Relaxed structures: Fm-3m YB12(111) on Pmmn Cu3Sn(100)

2 cells of YB12(111) on 2 of Cu3Sn(100), with [10-1] along [010]; the film is strained by +3.7% and +3.1% in the plane and −0.5% along its normal. The learned potential PET-MAD placed the film on the substrate, for up to three pairs of terminations. DFT then relaxed up to 6 Å on each side of the interface, with the rest of the substrate held and the rest of the film rigid, and the same atoms of each slab alone.

The interface (72 B, 36 Cu, 12 Sn and 6 Y atoms), relaxed in r2SCAN+rVV10:
126
Lattice="0 5.4595 0 -9.5132 0 0 0 0 38.4" pbc="T T F"
Sn -5.522 2.734 7.222
Sn -0.765 2.734 7.222
Cu -5.692 0.003 7.56
Cu -0.935 0.003 7.56
Cu -7.885 1.413 7.558
Cu -3.128 1.413 7.558
Cu -7.886 4.05 7.559
Cu -3.13 4.05 7.559
Sn -8.734 0.002 9.623
Sn -3.977 0.002 9.623
Cu -6.36 1.422 9.613
Cu -1.603 1.422 9.613
Cu -8.645 2.732 9.629
Cu -3.889 2.732 9.629
Cu -6.358 4.039 9.612
Cu -1.602 4.039 9.612
Cu -5.715 0 11.729
Cu -0.958 0 11.729
Cu -7.873 1.387 11.745
Cu -3.116 1.387 11.745
Cu -7.874 4.073 11.744
Cu -3.118 4.073 11.744
Sn -5.506 2.73 11.784
Sn -0.75 2.73 11.784
Sn -8.77 0.008 13.889
Cu -1.648 1.317 13.883
Cu -6.387 1.371 13.894
Cu -8.569 2.741 13.887
Cu -3.812 2.72 13.887
Cu -6.404 4.144 13.883
Cu -1.631 4.09 13.894
Sn -4.013 5.452 13.89
Cu -5.756 0.033 16.023
Cu -7.849 1.446 15.998
Cu -3.103 1.413 16.007
Cu -7.86 4.049 16.007
Cu -3.093 4.016 15.998
Cu -1 5.428 16.022
Sn -0.761 2.664 16.052
Sn -5.518 2.797 16.052
Sn -8.703 0.046 18.007
Sn -3.946 5.416 18.006
Cu -6.351 1.401 18.12
Cu -3.827 2.712 18.122
Cu -8.584 2.751 18.122
Cu -1.593 4.061 18.12
Cu -1.607 1.401 18.717
Cu -6.363 4.061 18.717
B -0.047 2.318 20.033
B -4.803 3.145 20.034
B -6.332 0.452 20.07
B -0.085 0.464 20.141
B -6.332 2.264 20.058
B -3.213 2.273 20.104
B -7.97 3.191 20.104
B -1.575 3.199 20.058
B -4.842 4.999 20.14
B -1.576 5.011 20.07
B -3.171 0.518 20.164
B -7.928 4.946 20.164
B -7.403 0.476 21.537
B -8.972 1.405 21.515
B -7.389 2.266 21.526
B -2.633 3.197 21.526
B -4.215 4.061 21.515
B -2.646 4.988 21.537
Y -4.77 1.369 22.142
Y -0.013 4.094 22.142
B -2.108 0.455 22.89
B -0.52 1.376 22.883
B -2.106 2.285 22.887
B -6.862 3.179 22.888
B -5.277 4.091 22.883
B -6.865 5.01 22.89
B -9.491 0.443 24.337
B -3.179 0.448 24.339
B -6.339 0.474 24.344
B -9.491 2.284 24.344
B -6.333 2.258 24.34
B -3.184 2.286 24.336
B -7.935 3.177 24.339
B -4.735 3.173 24.337
B -1.582 3.204 24.344
B -7.94 5.016 24.336
B -4.735 5.013 24.344
B -1.576 4.988 24.34
B -1.048 0.454 25.799
B -2.639 1.37 25.799
B -1.047 2.281 25.803
B -5.804 3.183 25.799
B -7.396 4.1 25.799
B -5.804 5.011 25.803
Y -7.921 1.367 26.491
Y -3.164 4.097 26.491
B -5.276 0.456 27.168
B -3.691 1.372 27.167
B -5.277 2.28 27.163
B -0.519 3.185 27.168
B -8.447 4.101 27.167
B -0.521 5.01 27.163
B -6.342 0.437 28.625
B -3.141 0.444 28.614
B -9.502 0.472 28.619
B -9.503 2.253 28.618
B -6.349 2.285 28.613
B -3.136 2.278 28.627
B -7.898 3.173 28.614
B -4.745 3.202 28.619
B -1.585 3.167 28.625
B -7.893 5.008 28.627
B -4.746 4.982 28.618
B -1.592 5.014 28.613
B -4.233 0.485 30.076
B -5.766 1.374 30.081
B -4.231 2.252 30.085
B -8.99 3.214 30.076
B -1.009 4.104 30.081
B -8.988 4.982 30.085
Y -1.567 1.364 30.727
Y -6.324 4.094 30.727
B -8.371 0.566 31.228
B -6.982 1.373 31.226
B -8.379 2.171 31.219
B -3.615 3.296 31.228
B -2.225 4.103 31.226
B -3.622 4.9 31.219

The strained slab of Fm-3m YB12(111) alone (72 B and 6 Y atoms), relaxed in r2SCAN+rVV10:
78
Lattice="0 5.4595 0 -9.5132 0 0 0 0 25.6" pbc="T T F"
B -1.718 5.257 7.136
B -6.288 0.595 7.2
B -0.643 1.073 7.221
B -6.289 2.27 7.194
B -0.027 2.609 7.191
B -4.915 3.31 7.233
B -7.974 3.242 7.266
B -4.677 5.071 7.271
B -3.336 0.68 7.384
B -1.612 3.539 7.353
B -7.444 4.813 7.444
B -3.325 2.449 7.525
B -9.03 1.351 8.649
B -7.458 0.48 8.737
B -7.389 2.245 8.704
B -4.14 3.956 8.705
B -2.642 4.998 8.733
B -2.535 3.236 8.817
Y -9.479 4.138 9.399
Y -4.816 1.403 9.451
B -2.104 0.461 10.107
B -0.506 1.347 10.088
B -2.053 2.273 10.134
B -6.861 3.168 10.092
B -5.262 4.056 10.087
B -6.831 5.003 10.101
B -9.477 0.442 11.553
B -3.165 0.447 11.555
B -6.325 0.474 11.56
B -9.477 2.283 11.56
B -6.319 2.257 11.556
B -3.17 2.285 11.552
B -7.922 3.176 11.555
B -4.721 3.172 11.553
B -1.569 3.203 11.56
B -7.926 5.015 11.552
B -4.721 5.012 11.56
B -1.562 4.987 11.556
B -1.034 0.453 13.016
B -2.625 1.369 13.016
B -1.033 2.28 13.019
B -5.79 3.183 13.016
B -7.382 4.099 13.016
B -5.79 5.01 13.019
Y -7.907 1.366 13.707
Y -3.15 4.096 13.707
B -5.262 0.455 14.384
B -3.677 1.371 14.383
B -5.263 2.279 14.379
B -0.505 3.184 14.384
B -8.433 4.1 14.383
B -0.507 5.009 14.379
B -6.328 0.436 15.841
B -3.127 0.443 15.831
B -9.488 0.471 15.836
B -9.489 2.252 15.834
B -6.335 2.284 15.829
B -3.122 2.277 15.843
B -7.884 3.173 15.831
B -4.732 3.201 15.836
B -1.571 3.166 15.841
B -7.879 5.007 15.843
B -4.732 4.981 15.834
B -1.578 5.013 15.829
B -4.219 0.484 17.292
B -5.752 1.373 17.297
B -4.217 2.251 17.301
B -8.976 3.213 17.292
B -0.995 4.103 17.297
B -8.974 4.981 17.301
Y -1.553 1.363 17.943
Y -6.31 4.093 17.943
B -8.357 0.565 18.444
B -6.968 1.372 18.442
B -8.365 2.17 18.436
B -3.601 3.295 18.444
B -2.211 4.102 18.442
B -3.608 4.899 18.436

The interface (72 B, 36 Cu, 12 Sn and 6 Y atoms), relaxed in r2SCAN+rVV10:
126
Lattice="0 5.4595 0 -9.5132 0 0 0 0 38.4" pbc="T T F"
Sn -5.522 2.734 7.117
Sn -0.765 2.734 7.117
Cu -5.692 0.003 7.455
Cu -0.935 0.003 7.455
Cu -7.885 1.413 7.452
Cu -3.128 1.413 7.452
Cu -7.886 4.05 7.454
Cu -3.13 4.05 7.454
Sn -8.734 0.002 9.517
Sn -3.977 0.002 9.517
Cu -6.36 1.422 9.508
Cu -1.603 1.422 9.508
Cu -8.645 2.732 9.523
Cu -3.889 2.732 9.523
Cu -6.358 4.039 9.507
Cu -1.602 4.039 9.507
Cu -5.715 0 11.623
Cu -0.958 0 11.623
Cu -7.873 1.387 11.639
Cu -3.116 1.387 11.639
Cu -7.874 4.073 11.639
Cu -3.118 4.073 11.639
Sn -5.506 2.73 11.679
Sn -0.75 2.73 11.679
Cu -6.409 1.341 13.777
Cu -1.641 1.331 13.786
Cu -8.567 2.728 13.777
Cu -3.791 2.728 13.8
Cu -6.41 4.115 13.778
Cu -1.641 4.127 13.785
Sn -8.771 5.458 13.773
Sn -4.026 5.458 13.768
Cu -7.916 1.395 15.919
Cu -3.092 1.393 15.9
Sn -5.522 2.727 15.915
Cu -7.918 4.06 15.92
Cu -3.091 4.063 15.899
Cu -5.835 5.456 15.906
Cu -0.929 5.456 15.931
Sn -0.757 2.727 15.95
Sn -4.058 5.457 17.894
Cu -6.384 1.402 18.096
Cu -1.664 1.394 18.105
Cu -8.678 2.725 18.11
Cu -6.385 4.047 18.097
Cu -1.662 4.052 18.104
Sn -8.752 5.455 18.105
Cu -3.932 2.73 18.246
B -6.123 2.724 19.817
B -1.359 5.452 19.824
B -2.848 0.883 19.879
B -7.644 1.851 19.864
B -7.644 3.592 19.866
B -2.85 4.559 19.876
Y -0.789 2.719 20.594
Y -5.564 5.448 20.617
B -8.207 0.899 21.18
B -3.451 1.813 21.181
B -5.025 2.721 21.156
B -3.451 3.627 21.177
B -8.208 4.542 21.183
B -0.268 5.452 21.169
B -7.129 0.907 22.636
B -3.968 0.878 22.646
B -0.814 0.908 22.631
B -8.726 1.828 22.645
B -5.569 1.802 22.629
B -2.369 1.798 22.638
B -8.726 3.607 22.646
B -5.571 3.636 22.631
B -2.37 3.635 22.632
B -7.128 4.528 22.641
B -0.812 4.528 22.628
B -3.97 4.558 22.645
B -9.263 0.904 24.099
B -4.505 1.8 24.094
B -2.907 2.719 24.098
B -4.505 3.634 24.098
B -9.263 4.532 24.094
B -7.664 5.449 24.1
Y -7.149 2.716 24.772
Y -2.392 5.445 24.772
B -5.032 0.902 25.462
B -0.278 1.802 25.463
B -1.867 2.717 25.463
B -0.275 3.631 25.462
B -5.035 4.532 25.463
B -6.623 5.447 25.463
B -7.164 0.902 26.927
B -3.958 0.905 26.919
B -0.809 0.877 26.923
B -8.72 1.796 26.922
B -5.559 1.823 26.927
B -2.407 1.792 26.92
B -8.715 3.635 26.919
B -5.566 3.607 26.923
B -2.407 3.632 26.927
B -7.164 4.521 26.92
B -3.963 4.526 26.922
B -0.803 4.553 26.927
B -4.508 0.001 28.389
B -6.084 0.911 28.397
B -1.331 1.829 28.354
B -9.265 2.731 28.389
B -1.327 3.641 28.397
B -6.087 4.559 28.354
Y -4 2.684 29.004
Y -8.757 5.413 29.004
B -1.874 0.904 29.685
B -6.631 3.634 29.685
B -3.433 0.046 29.776
B -6.586 1.859 29.78
B -8.189 2.775 29.776
B -1.829 4.589 29.78
B -0.896 0.53 31.067
B -7.311 0.704 31.144
B -8.842 1.576 31.138
B -2.685 1.551 31.077
B -5.652 3.26 31.067
B -2.555 3.434 31.144
B -7.442 4.281 31.077
B -4.086 4.306 31.138
B -5.701 1.522 31.35
B -0.944 4.251 31.35
B -4.168 0.646 31.351
B -8.925 3.376 31.351

The strained slab of Fm-3m YB12(111) alone (72 B and 6 Y atoms), relaxed in r2SCAN+rVV10:
78
Lattice="0 5.4595 0 -9.5132 0 0 0 0 25.6" pbc="T T F"
B -2.872 0.79 7.144
B -7.628 1.907 7.145
B -6.232 2.716 7.139
B -7.628 3.52 7.144
B -2.871 4.636 7.145
B -1.475 5.446 7.139
Y -0.819 2.718 7.608
Y -5.576 5.448 7.608
B -8.237 0.873 8.287
B -3.485 1.827 8.282
B -5.026 2.715 8.283
B -3.48 3.603 8.287
B -8.242 4.556 8.282
B -0.269 5.445 8.283
B -7.148 0.899 9.743
B -4.005 0.88 9.742
B -0.829 0.918 9.732
B -8.762 1.824 9.741
B -5.587 1.793 9.742
B -2.389 1.813 9.733
B -8.761 3.61 9.742
B -5.586 3.647 9.732
B -2.391 3.628 9.743
B -7.145 4.543 9.733
B -0.83 4.523 9.742
B -4.005 4.554 9.742
B -9.287 0.9 11.204
B -4.526 1.796 11.203
B -2.93 2.713 11.206
B -4.53 3.63 11.204
B -9.283 4.526 11.203
B -7.686 5.443 11.206
Y -7.168 2.712 11.879
Y -2.412 5.441 11.879
B -5.051 0.897 12.569
B -0.298 1.798 12.571
B -1.887 2.713 12.57
B -0.295 3.627 12.569
B -5.055 4.527 12.571
B -6.643 5.443 12.57
B -7.184 0.898 14.035
B -3.978 0.901 14.026
B -0.829 0.873 14.031
B -8.739 1.792 14.03
B -5.579 1.819 14.035
B -2.427 1.787 14.028
B -8.735 3.631 14.026
B -5.586 3.603 14.031
B -2.427 3.628 14.035
B -7.184 4.517 14.028
B -3.983 4.522 14.03
B -0.822 4.549 14.035
B -6.104 0.907 15.505
B -1.35 1.825 15.461
B -9.285 2.727 15.496
B -1.347 3.637 15.505
B -6.107 4.555 15.461
B -4.528 5.456 15.496
Y -4.02 2.68 16.111
Y -8.777 5.409 16.111
B -1.894 0.9 16.793
B -6.65 3.63 16.793
B -3.452 0.042 16.883
B -6.606 1.855 16.888
B -8.209 2.771 16.883
B -1.849 4.585 16.888
B -0.916 0.526 18.175
B -2.705 1.547 18.185
B -8.862 1.572 18.246
B -5.672 3.255 18.175
B -7.462 4.277 18.185
B -4.105 4.302 18.246
B -7.331 0.7 18.251
B -2.574 3.43 18.251
B -4.188 0.642 18.458
B -5.721 1.517 18.457
B -8.944 3.372 18.458
B -0.964 4.247 18.457
